Relaxed crystal structures

BaCuO2(O2) (P-1), relaxed in r2SCAN+U:
{"group": "P-1", "cell": {"a": 4.65, "b": 5.976, "c": 6.798, "alpha": 72.82, "beta": 86.95, "gamma": 85.23}, "sites": [["Ba", "2i", 0.2203, 0.0922, 0.2076], ["Cu", "2i", 0.1869, 0.3911, 0.6491], ["O", "2i", 0.069, 0.6952, 0.5068], ["O", "2i", 0.2624, 0.0981, 0.8063], ["O", "2i", 0.3228, 0.6173, 0.1246], ["O", "2i", 0.4687, 0.5176, 0.7729]]}

CuReO4 (I-4), relaxed in r2SCAN+U:
{"group": "I-4", "cell": {"a": 5.604, "c": 8.624}, "sites": [["Cu", "2a", 0, 0, 0], ["Re", "2c", 0, 0.5, 0.25], ["O", "8g", 0.1057, 0.2699, 0.134]]}

CuTcO4 (I-4), relaxed in r2SCAN+U:
{"group": "I-4", "cell": {"a": 5.311, "c": 8.609}, "sites": [["Cu", "2a", 0, 0, 0], ["Tc", "2c", 0, 0.5, 0.25], ["O", "8g", 0.1327, 0.2698, 0.1343]]}

CsCuO2 (R-3), relaxed in r2SCAN+U:
{"group": "R-3", "cell": {"a": 9.413, "c": 19.026}, "sites": [["Cs", "18f", 0.4817, 0.4189, 0.0923], ["Cu", "18f", 0.0215, 0.1764, 0.0572], ["O", "18f", 0.1682, 0.1469, 0.112], ["O", "18f", 0.3239, 0.1305, -0.0001]]}

CsCuO(O2) (P21/c), relaxed in r2SCAN+U:
{"group": "P2_1/c", "cell": {"a": 4.154, "b": 13.018, "c": 7.425, "beta": 103.99}, "sites": [["Cs", "4e", 0.8902, 0.1569, 0.6422], ["Cu", "4e", 0.4247, 0.0565, 0.1299], ["O", "4e", 0.5708, 0.0794, 0.9228], ["O", "4e", 0.3818, 0.1732, 0.2599], ["O", "4e", 0.2863, 0.0836, 0.3417]]}

Rb5Cu5O8(O2)2 (C2/m), relaxed in r2SCAN+U:
{"group": "C2/m", "cell": {"a": 13.317, "b": 4.561, "c": 16.983, "beta": 110.76}, "sites": [["Rb", "2a", 0, 0, 0], ["Rb", "4i", 0.2054, 0, 0.4061], ["Rb", "4i", 0.4696, 0, 0.2594], ["Cu", "2c", 0, 0, 0.5], ["Cu", "4i", 0.1546, 0, 0.6548], ["Cu", "4i", 0.3076, 0, 0.8066], ["O", "4i", 0.0096, 0, 0.6107], ["O", "4i", 0.1464, 0, 0.5461], ["O", "4i", 0.1629, 0, 0.7645], ["O", "4i", 0.302, 0, 0.6989], ["O", "4i", 0.3688, 0, 0.9217], ["O", "4i", 0.4461, 0, 0.8815]]}

Cs7Cu7O12(O2)2 (C2/m), relaxed in r2SCAN+U:
{"group": "C2/m", "cell": {"a": 13.593, "b": 5.07, "c": 21.386, "beta": 101.47}, "sites": [["Cs", "2a", 0, 0, 0], ["Cs", "4i", 0.1153, 0, 0.3074], ["Cs", "4i", 0.3545, 0, 0.5453], ["Cs", "4i", 0.5976, 0, 0.8032], ["Cu", "2c", 0, 0, 0.5], ["Cu", "4i", 0.1168, 0, 0.6189], ["Cu", "4i", 0.2351, 0, 0.7368], ["Cu", "4i", 0.3525, 0, 0.8526], ["O", "4i", 0.1331, 0, 0.5361], ["O", "4i", 0.9832, 0, 0.5824], ["O", "4i", 0.2506, 0, 0.6547], ["O", "4i", 0.1022, 0, 0.7026], ["O", "4i", 0.3702, 0, 0.7712], ["O", "4i", 0.2196, 0, 0.82], ["O", "4i", 0.3869, 0, 0.94], ["O", "4i", 0.4718, 0, 0.9105]]}

Cs7Cu7O12(O2)2 (P-1), relaxed in r2SCAN+U:
{"group": "P-1", "cell": {"a": 7.057, "b": 7.293, "c": 21.46, "alpha": 112.72, "beta": 59.62, "gamma": 67.79}, "sites": [["Cs", "1g", 0, 0.5, 0.5], ["Cs", "2i", 0.3045, 0.3281, 0.0031], ["Cs", "2i", 0.1094, 0.4485, 0.297], ["Cs", "2i", 0.4579, 0.2704, 0.7144], ["Cu", "1a", 0, 0, 0], ["Cu", "2i", -0.0824, 1.0421, 0.1449], ["Cu", "2i", -0.1678, 1.1021, 0.2922], ["Cu", "2i", -0.2702, 1.1685, 0.4406], ["O", "2i", 0.0881, 0.0974, 0.0659], ["O", "2i", 0.844, 0.9299, 0.0757], ["O", "2i", -0.0009, 0.1534, 0.211], ["O", "2i", 0.7423, 0.9964, 0.2275], ["O", "2i", -0.0877, 0.2161, 0.3609], ["O", "2i", 0.6781, 1.0302, 0.367], ["O", "2i", -0.2259, 1.2286, 0.5211], ["O", "2i", -0.3468, 1.1119, 0.5234]]}

Cs7Cu7O12(O2)2 (Cmcm), relaxed in r2SCAN+U:
{"group": "Cmcm", "cell": {"a": 5.034, "b": 13.616, "c": 42.896}, "sites": [["Cs", "4c", 0, 0.8096, 0.25], ["Cs", "8f", 0, 0.1759, 0.9058], ["Cs", "8f", 0, 0.3397, 0.0222], ["Cs", "8f", 0, 0.4995, 0.1488], ["Cu", "4a", 0, 0, 0], ["Cu", "8f", 0, 0.0792, 0.0582], ["Cu", "8f", 0, 0.1598, 0.1159], ["Cu", "8f", 0, 0.2392, 0.1727], ["O", "8f", 0, 0.1215, 0.0177], ["O", "8f", 0, 0.9573, 0.0402], ["O", "8f", 0, 0.2015, 0.0758], ["O", "8f", 0, 0.0382, 0.099], ["O", "8f", 0, 0.2838, 0.133], ["O", "8f", 0, 0.1173, 0.1563], ["O", "8f", 0, 0.2407, 0.2152], ["O", "8f", 0, 0.337, 0.2024]]}
